Relaxed structures: In0.5625Ga0.4375As/In0.5Al0.5As on InP(001)

Each layer is strained to the substrate's lattice, and an alloy is one quasirandom cell.

A superlattice of the two layers (Al12As48Ga11In25), relaxed in r2SCAN:
96
Lattice="8.3226 0 0 0 8.3226 0 0 0 35.2682" pbc="T T T"
In 8.293 4.197 0.74
Ga 4.201 4.201 0.797
In 4.196 8.288 0.809
In 8.284 8.28 0.801
As 2.165 4.266 2.179
As 6.168 4.166 2.287
As 2.076 8.215 2.337
As 6.242 0.004 2.446
In 2.093 2.133 3.718
Ga 6.23 2.14 3.731
Ga 2.095 6.183 3.706
Ga 6.231 6.192 3.719
As 0.001 6.14 5.066
As 4.162 6.151 5.085
As 4.267 2.178 5.193
As 8.218 2.185 5.174
Ga 4.196 4.202 6.584
Ga 8.288 4.2 6.581
In 4.197 8.29 6.603
In 8.282 8.289 6.605
As 2.082 4.169 7.896
As 6.241 4.267 8.014
As 2.088 0.01 8.11
As 6.229 8.22 8.226
In 6.228 2.143 9.589
In 2.105 2.156 9.582
In 2.102 6.183 9.576
Ga 6.231 6.181 9.58
As 8.221 6.208 11.004
As 0.007 2.095 11.123
As 4.272 6.13 11.079
As 4.165 2.196 11.201
Ga 4.205 4.202 12.616
In 4.199 8.288 12.6
In 8.282 8.275 12.61
In 8.291 4.192 12.653
As 2.199 4.266 14.041
As 2.083 8.212 14.132
As 6.236 0.002 14.243
As 6.131 4.163 14.154
In 2.119 2.105 15.545
Ga 2.125 6.209 15.537
Ga 6.199 2.109 15.564
Ga 6.205 6.216 15.552
As 0.004 6.131 16.854
As 8.218 2.183 16.959
As 4.163 6.242 16.977
As 4.264 2.073 17.081
Al 4.191 4.188 18.373
Al 8.287 4.19 18.362
Al 4.194 8.29 18.389
In 8.285 8.285 18.37
As 2.077 4.161 19.656
As 2.185 0.002 19.775
As 6.239 4.274 19.771
As 6.13 8.215 19.89
In 2.119 2.12 21.302
In 6.207 2.118 21.3
In 2.116 6.205 21.301
Al 6.209 6.207 21.302
As 8.215 6.237 22.704
As 0.001 2.077 22.82
As 4.274 6.126 22.82
As 4.163 2.187 22.936
Al 4.192 4.193 24.339
In 8.283 4.194 24.339
In 4.195 8.285 24.337
In 8.281 8.281 24.338
As 2.184 4.275 25.752
As 6.127 4.163 25.866
As 2.076 8.215 25.866
As 6.238 0 25.98
In 2.113 2.117 27.266
Al 6.208 2.113 27.273
Al 2.111 6.209 27.26
Al 6.21 6.211 27.267
As 8.321 6.128 28.569
As 8.213 2.187 28.68
As 4.161 6.238 28.676
As 4.272 2.082 28.787
Al 4.189 4.191 30.09
Al 8.288 4.193 30.086
Al 4.191 8.29 30.089
In 8.283 8.286 30.092
As 2.079 4.164 31.379
As 2.19 0.003 31.485
As 6.237 4.272 31.493
As 6.119 8.216 31.601
In 2.126 2.118 33.018
In 6.203 2.115 33.019
In 2.123 6.211 33.017
Al 6.206 6.211 33.016
As 8.217 6.256 34.406
As 0.005 2.061 34.526
As 4.275 6.14 34.544
As 4.164 2.186 34.663
